Relaxed structures: Fm-3m CaF2(110) on P-4m2 Si3Ge(110) [diamond structure (100)]

3 cells of CaF2(110) on 2 of Si3Ge(110), with [001] along [1-10]; the film is strained by +0.8% and −4.5% in the plane and +2.2% along its normal. The learned potential PET-MAD placed the film on the substrate, for up to three pairs of terminations. DFT then relaxed up to 6 Å on each side of the interface, with the rest of the substrate held and the rest of the film rigid, and the same atoms of each slab alone.

The interface (30 Ca, 60 F, 18 Ge, 8 H and 54 Si atoms), relaxed in r2SCAN+rVV10:
170
Lattice="5.4703 0 0 0 10.9919 0 0 0 60.48" pbc="T T F"
H 3.181 0.549 7.813
H 4.9 2.248 7.807
H 3.181 6.045 7.813
H 4.9 7.744 7.807
Si 4.038 1.404 8.68
Si 4.038 6.9 8.68
H 0.775 4.768 9.059
H 0.775 10.264 9.059
H 1.963 3.562 9.193
H 1.963 9.058 9.193
Ge 5.4 0.074 10.042
Ge 5.4 5.57 10.042
Si 2.776 2.713 10.1
Si 2.776 8.209 10.1
Si 1.348 1.402 11.414
Si 4.125 4.102 11.414
Si 1.348 6.898 11.414
Si 4.125 9.598 11.414
Si 0.007 2.755 12.794
Ge 2.729 5.493 12.778
Si 0.007 8.251 12.794
Ge 2.729 10.989 12.778
Si 4.098 1.408 14.149
Si 4.098 6.904 14.149
Si 1.374 4.09 14.159
Si 1.374 9.586 14.159
Ge 0 0 15.522
Si 2.735 2.748 15.522
Ge 0 5.496 15.522
Si 2.735 8.244 15.522
Si 1.368 1.401 16.89
Si 4.103 4.095 16.89
Si 1.368 6.897 16.89
Si 4.103 9.591 16.89
Ge 2.735 0 18.257
Si 0 2.748 18.257
Ge 2.735 5.496 18.257
Si 0 8.244 18.257
Si 4.103 1.401 19.625
Si 1.368 4.095 19.625
Si 4.103 6.897 19.625
Si 1.368 9.591 19.625
Ge 0 0 20.992
Si 2.735 2.748 20.992
Ge 0 5.496 20.992
Si 2.735 8.244 20.992
Si 1.368 1.401 22.36
Si 4.103 4.095 22.36
Si 1.368 6.897 22.36
Si 4.103 9.591 22.36
Ge 2.735 0 23.728
Si 0 2.748 23.728
Ge 2.735 5.496 23.728
Si 0 8.244 23.728
Si 4.103 1.401 25.095
Si 1.368 4.095 25.095
Si 4.103 6.897 25.095
Si 1.368 9.591 25.095
Ge 0 0 26.463
Si 2.735 2.748 26.463
Ge 0 5.496 26.463
Si 2.735 8.244 26.463
Si 1.372 1.399 27.829
Si 4.094 4.099 27.827
Si 4.101 9.579 27.828
Si 1.377 6.896 27.863
Si 5.446 2.733 29.175
Ge 2.754 5.477 29.239
Si 5.442 8.235 29.221
Ge 2.727 10.97 29.185
Si 4.109 1.362 30.594
Si 1.34 4.059 30.573
Si 1.344 9.601 30.593
Si 4.131 6.872 30.683
Si 2.615 2.6 31.955
Si 2.568 8.119 32.005
Ge 0.281 0.24 32.062
Ge 0.352 5.69 32.071
Si 3.819 9.975 32.556
Si 4 4.308 32.656
F 3.091 10.603 34.046
F 3.592 4.503 34.322
Ca 1.589 1.531 34.645
Ca 1.502 5.443 34.944
Ca 1.552 8.87 34.928
F 0.138 7.203 34.99
F 0.56 3.417 35.055
F 2.852 7.141 35.188
F 0.421 10.756 35.183
F 3.177 1.647 36.31
Ca 4.511 3.468 36.83
Ca 4.324 7.141 36.842
F 2.968 9.187 36.782
F 2.965 5.142 36.871
F 0.285 5.348 36.919
Ca 4.508 10.832 36.936
F 0.417 1.652 36.984
F 0.281 8.921 36.997
F 3.103 3.373 38.782
Ca 1.676 5.298 38.817
F 3.051 7.155 38.789
Ca 1.664 8.972 38.824
F 3.081 10.885 38.8
Ca 1.644 1.654 38.887
F 0.281 3.494 38.859
F 0.279 7.119 38.886
F 0.287 10.8 38.891
F 0.327 1.639 40.794
F 3.001 1.638 40.794
Ca 4.4 3.471 40.795
F 0.327 5.303 40.794
F 3.001 5.302 40.794
Ca 4.4 7.135 40.795
F 0.327 8.966 40.794
F 3.001 8.966 40.794
Ca 4.4 10.799 40.795
Ca 1.665 1.639 42.757
F 0.266 3.47 42.756
F 3.062 3.47 42.756
Ca 1.665 5.303 42.757
F 0.266 7.134 42.756
F 3.062 7.135 42.756
Ca 1.665 8.967 42.757
F 0.266 10.798 42.756
F 3.062 10.799 42.756
F 0.327 1.639 44.718
F 3.001 1.638 44.718
Ca 4.4 3.471 44.719
F 0.327 5.303 44.718
F 3.001 5.302 44.718
Ca 4.4 7.135 44.719
F 0.327 8.966 44.718
F 3.001 8.966 44.718
Ca 4.4 10.799 44.719
Ca 1.665 1.639 46.68
F 0.266 3.47 46.68
F 3.062 3.47 46.68
Ca 1.665 5.303 46.68
F 0.266 7.134 46.68
F 3.062 7.135 46.68
Ca 1.665 8.967 46.68
F 0.266 10.798 46.68
F 3.062 10.799 46.68
F 0.33 1.637 48.65
Ca 4.4 3.47 48.617
F 0.33 5.301 48.65
Ca 4.4 7.134 48.617
F 0.33 8.965 48.65
Ca 4.4 10.797 48.617
F 3 1.638 48.65
F 3 5.301 48.65
F 3 8.965 48.65
F 0.272 3.469 50.579
F 3.054 3.468 50.581
F 0.272 7.133 50.579
F 3.054 7.132 50.581
F 0.272 10.797 50.579
F 3.054 10.796 50.581
Ca 1.664 1.637 50.692
Ca 1.664 5.301 50.692
Ca 1.664 8.965 50.692
Ca 4.399 3.468 52.391
Ca 4.399 7.132 52.391
Ca 4.399 10.796 52.391
F 0.253 1.637 52.593
F 3.076 1.635 52.598
F 0.253 5.301 52.593
F 3.076 5.3 52.598
F 0.253 8.965 52.593
F 3.076 8.963 52.598

The strained slab of Fm-3m CaF2(110) alone (30 Ca and 60 F atoms), relaxed in r2SCAN+rVV10:
90
Lattice="5.4703 0 0 0 10.9919 0 0 0 30.72" pbc="T T F"
F 0.334 3.442 6.524
F 2.989 3.442 6.524
F 0.334 7.106 6.524
F 2.989 7.107 6.524
F 0.334 10.77 6.524
F 2.989 10.771 6.524
Ca 1.661 1.611 6.71
Ca 1.661 5.275 6.71
Ca 1.661 8.938 6.71
Ca 4.396 3.443 8.42
Ca 4.396 7.107 8.42
Ca 4.396 10.771 8.42
F 0.315 1.611 8.526
F 3.007 1.611 8.527
F 0.315 5.275 8.526
F 3.007 5.275 8.527
F 0.315 8.939 8.526
F 3.007 8.939 8.527
Ca 1.661 1.612 10.486
F 0.262 3.444 10.451
F 3.06 3.444 10.451
Ca 1.661 5.276 10.486
F 0.262 7.108 10.451
F 3.06 7.108 10.451
Ca 1.661 8.94 10.486
F 0.262 10.772 10.451
F 3.06 10.772 10.451
F 0.323 1.613 12.416
F 2.998 1.613 12.416
Ca 4.396 3.445 12.416
F 0.323 5.277 12.416
F 2.998 5.277 12.416
Ca 4.396 7.109 12.416
F 0.323 8.941 12.416
F 2.998 8.941 12.416
Ca 4.396 10.773 12.416
Ca 1.661 1.613 14.378
F 0.263 3.445 14.378
F 3.058 3.445 14.378
Ca 1.661 5.277 14.378
F 0.263 7.109 14.378
F 3.058 7.109 14.378
Ca 1.661 8.941 14.378
F 0.263 10.773 14.378
F 3.058 10.773 14.378
F 0.323 1.613 16.34
F 2.998 1.613 16.34
Ca 4.396 3.445 16.34
F 0.323 5.277 16.34
F 2.998 5.277 16.34
Ca 4.396 7.109 16.34
F 0.323 8.941 16.34
F 2.998 8.941 16.34
Ca 4.396 10.773 16.34
Ca 1.661 1.613 18.302
F 0.263 3.445 18.302
F 3.058 3.445 18.302
Ca 1.661 5.277 18.302
F 0.263 7.109 18.302
F 3.058 7.109 18.302
Ca 1.661 8.941 18.302
F 0.263 10.773 18.302
F 3.058 10.773 18.302
Ca 4.397 3.444 20.239
Ca 4.397 7.108 20.239
Ca 4.397 10.772 20.239
F 0.326 1.612 20.271
F 2.996 1.612 20.272
F 0.326 5.276 20.271
F 2.996 5.276 20.272
F 0.326 8.94 20.271
F 2.996 8.94 20.272
F 0.268 3.443 22.201
F 3.051 3.443 22.202
F 0.268 7.107 22.201
F 3.051 7.107 22.202
F 0.268 10.771 22.201
F 3.051 10.771 22.202
Ca 1.66 1.611 22.314
Ca 1.66 5.275 22.314
Ca 1.66 8.939 22.314
Ca 4.396 3.443 24.013
Ca 4.396 7.107 24.013
Ca 4.396 10.771 24.013
F 0.249 1.611 24.215
F 3.072 1.61 24.219
F 0.249 5.275 24.215
F 3.072 5.274 24.219
F 0.249 8.939 24.215
F 3.072 8.938 24.219
